Relaxed surfaces of Sr2Ta2O7 (Cmcm)

Miller indices refer to the conventional cell with roughly a = 4.0 Å, b = 27.4 Å, c = 5.7 Å. A slab's termination, or an adsorbate's site, needn't be the most stable one. Unless it was free, the lattice is the bulk crystal's, which may come from another functional.

A (010) slab (14 O, 4 Sr and 4 Ta atoms), relaxed in r2SCAN+rVV10:
22
Lattice="3.9523 0 0 0 5.6847 0 0 0 26.9562" pbc="T T F"
O 1.959 5.419 7.757
O 1.959 2.574 8.13
Sr 3.935 1.11 8.345
Ta 1.959 4.137 9.058
O 3.935 4.291 9.416
O 1.959 0.264 10.52
O 1.959 3.137 10.961
Ta 1.959 1.48 11.949
Sr 3.935 4.352 12.007
O 3.935 1.521 12.163
O 1.959 5.628 13.267
O 1.959 2.786 13.634
O 3.935 4.364 14.739
Sr 3.935 1.51 14.894
Ta 1.959 4.322 14.953
O 1.959 0.294 15.94
O 1.959 3.106 16.381
O 3.935 1.449 17.486
Ta 1.959 1.294 17.843
Sr 3.935 3.952 18.556
O 1.959 5.417 18.771
O 1.959 2.577 19.145

A (010) slab (28 O, 8 Sr and 8 Ta atoms), relaxed in r2SCAN+rVV10 with the first 24 atoms held:
44
Lattice="3.9523 0 0 0 5.6847 0 0 0 40.5344" pbc="T T F"
O 1.976 0 13.478
O 1.976 2.842 13.478
O 0 4.264 14.757
Sr 0 1.421 14.931
Ta 1.976 4.264 14.976
O 1.976 0.047 16.182
O 1.976 2.795 16.182
O 0 1.421 17.544
Ta 1.976 1.421 17.832
O 1.976 0.062 19.099
O 1.976 2.78 19.099
Sr 0 4.264 19.256
Sr 1.976 1.421 21.278
O 0 2.905 21.436
O 0 5.623 21.436
Ta 0 4.264 22.702
O 1.976 4.264 22.99
O 0 2.89 24.352
O 0 5.637 24.352
Ta 0 1.421 25.558
Sr 1.976 4.264 25.603
O 1.976 1.421 25.777
O 0 0 27.056
O 0 2.842 27.056
O 1.976 5.569 7.854
O 1.976 2.7 7.984
Sr 0 1.264 8.339
Ta 1.976 4.182 9.045
O 0 4.253 9.401
O 1.976 0.017 10.709
O 1.976 2.918 10.812
Ta 1.976 1.417 11.985
Sr 0 4.262 12.003
O 0 1.412 12.186
O 1.976 4.254 28.348
Sr 1.976 1.419 28.531
Ta 0 4.26 28.549
O 0 0.076 29.722
O 0 2.86 29.826
O 1.976 1.41 31.133
Ta 0 1.339 31.49
Sr 1.976 4.106 32.195
O 0 5.543 32.551
O 0 2.726 32.681
